Relaxed structures: Fm-3m ThSe(100) on Fm-3m ZrN(100)

5 cells of ThSe(100) on 8 of ZrN(100), with [031] along [001]; the film is strained by −2.2% and −2.2% in the plane and +1.1% along its normal. The learned potential PET-MAD placed the film on the substrate, for up to three pairs of terminations. DFT then relaxed up to 6 Å on each side of the interface, with the rest of the substrate held and the rest of the film rigid, and the same atoms of each slab alone.

The interface (48 N, 20 Se, 20 Th and 48 Zr atoms), relaxed in r2SCAN+rVV10:
136
Lattice="6.4773 6.4773 0 -6.4773 6.4773 0 0 0 38.4" pbc="T T F"
N -3.234 3.24 7.168
N 0.004 3.24 7.168
N -6.473 6.478 7.168
N -3.234 6.478 7.168
N 0.004 6.478 7.168
N 3.243 6.478 7.168
N -3.234 9.717 7.168
N 0.004 9.717 7.168
Zr -1.618 1.62 7.372
Zr 1.621 1.62 7.372
Zr -4.856 4.858 7.372
Zr -1.618 4.858 7.372
Zr 1.621 4.858 7.372
Zr 4.86 4.858 7.372
Zr -1.618 8.097 7.372
Zr 1.621 8.097 7.372
N -1.617 1.619 9.523
N -4.856 4.857 9.523
N -1.617 4.857 9.523
N 1.621 4.857 9.523
N -4.856 8.096 9.523
N -1.617 8.096 9.523
N 1.621 8.096 9.523
N -1.617 11.335 9.523
Zr -0.001 3.237 9.556
Zr 3.238 3.237 9.556
Zr -3.239 6.476 9.556
Zr 0 6.476 9.556
Zr 3.238 6.476 9.556
Zr 6.477 6.476 9.556
Zr -0.001 9.715 9.556
Zr 3.238 9.715 9.556
N 0 0 11.833
Zr -1.619 1.619 11.833
Zr 1.619 1.619 11.833
N -3.239 3.239 11.833
N 0 3.239 11.833
N 3.239 3.239 11.833
Zr -4.858 4.858 11.833
Zr -1.619 4.858 11.833
Zr 1.619 4.858 11.833
Zr 4.858 4.858 11.833
N -3.239 6.477 11.833
N 0 6.477 11.833
N 3.239 6.477 11.833
Zr -1.619 8.097 11.833
Zr 1.619 8.097 11.833
N 0 9.716 11.833
Zr 0 0 14.123
N -1.619 1.619 14.123
N 1.619 1.619 14.123
Zr -3.239 3.239 14.123
Zr 0 3.239 14.123
Zr 3.239 3.239 14.123
N -4.858 4.858 14.123
N -1.619 4.858 14.123
N 1.619 4.858 14.123
N 4.858 4.858 14.123
Zr -3.239 6.477 14.123
Zr 0 6.477 14.123
Zr 3.239 6.477 14.123
N -1.619 8.097 14.123
N 1.619 8.097 14.123
Zr 0 9.716 14.123
Zr -1.601 1.606 16.352
Zr 1.633 1.635 16.386
Zr -1.639 4.872 16.353
Zr 1.638 4.874 16.384
Zr 1.599 8.08 16.384
Zr 1.606 11.32 16.386
N 0.005 0.004 16.487
N 0.004 3.242 16.464
N 3.229 3.252 16.498
N -3.244 6.473 16.488
N -0.008 6.479 16.492
N 3.247 6.476 16.492
Zr -1.64 8.111 16.455
N 0.01 9.704 16.499
N 3.235 9.713 16.464
Zr -1.597 11.321 16.451
N -1.603 1.635 18.561
N 1.626 1.659 18.632
Zr -0.028 3.287 18.626
N -1.637 4.842 18.564
Zr 3.263 9.667 18.628
N 1.613 11.297 18.631
Zr 0.05 0.056 18.709
N 1.602 4.888 18.655
Zr -3.286 6.424 18.711
Zr -0.041 6.442 18.698
Zr 3.283 6.51 18.694
N 1.637 8.066 18.66
Zr 3.216 3.252 18.758
Zr 0.022 9.704 18.759
N -1.656 8.067 18.866
N -1.582 11.367 18.857
Se -4.838 6.487 21.381
Se 2.815 3.808 21.503
Se -0.83 5.138 21.451
Se 4.119 7.849 21.459
Se 0.46 9.187 21.504
Th -2.1 7.787 21.701
Th -1.104 11.674 21.71
Th 0.287 2.477 21.992
Th -3.474 4.028 21.995
Th 1.639 6.502 22
Th -4.835 6.491 24.448
Th 2.935 3.901 24.492
Th -0.942 5.201 24.493
Th 4.224 7.78 24.496
Th 0.348 9.079 24.494
Se -2.252 7.788 24.855
Se -0.941 11.671 24.857
Se 0.346 2.61 24.988
Se -3.542 3.895 24.989
Se 1.642 6.489 24.982
Se 2.938 3.896 27.509
Se -0.948 5.192 27.509
Se -4.835 6.487 27.509
Se 4.234 7.783 27.509
Se 0.347 9.078 27.509
Th 0.347 2.602 27.961
Th -3.54 3.897 27.961
Th 1.642 6.488 27.961
Th -2.244 7.784 27.961
Th -0.949 11.67 27.961
Th 2.934 3.873 30.411
Th -0.952 5.169 30.411
Th -4.839 6.464 30.411
Th 4.23 7.76 30.411
Th 0.343 9.055 30.411
Se 0.343 2.578 31.1
Se -3.543 3.874 31.1
Se 1.638 6.465 31.1
Se -2.248 7.76 31.1
Se -0.953 11.647 31.1

The strained slab of Fm-3m ThSe(100) alone (20 Se and 20 Th atoms), relaxed in r2SCAN+rVV10:
40
Lattice="6.4773 6.4773 0 -6.4773 6.4773 0 0 0 23.04" pbc="T T F"
Se 2.947 3.906 6.651
Se -0.939 5.202 6.651
Se -4.826 6.497 6.651
Se 4.242 7.793 6.651
Se 0.356 9.088 6.651
Th 0.356 2.611 7.361
Th -3.531 3.906 7.361
Th 1.651 6.497 7.361
Th -2.235 7.793 7.361
Th -0.94 11.679 7.361
Th 2.948 3.908 9.835
Th -0.938 5.204 9.835
Th -4.825 6.499 9.835
Th 4.243 7.795 9.835
Th 0.357 9.09 9.835
Se 0.357 2.613 10.323
Se -3.529 3.909 10.323
Se 1.653 6.499 10.323
Se -2.234 7.795 10.323
Se -0.938 11.681 10.323
Se 2.949 3.911 12.869
Se -0.937 5.207 12.869
Se -4.824 6.502 12.869
Se 4.245 7.798 12.869
Se 0.358 9.093 12.869
Th 0.357 2.617 13.322
Th -3.529 3.912 13.322
Th 1.653 6.503 13.322
Th -2.233 7.798 13.322
Th -0.938 11.685 13.322
Th 2.945 3.888 15.772
Th -0.941 5.184 15.772
Th -4.828 6.479 15.772
Th 4.241 7.774 15.772
Th 0.354 9.07 15.772
Se 0.354 2.593 16.461
Se -3.532 3.889 16.461
Se 1.649 6.48 16.461
Se -2.237 7.775 16.461
Se -0.942 11.662 16.461
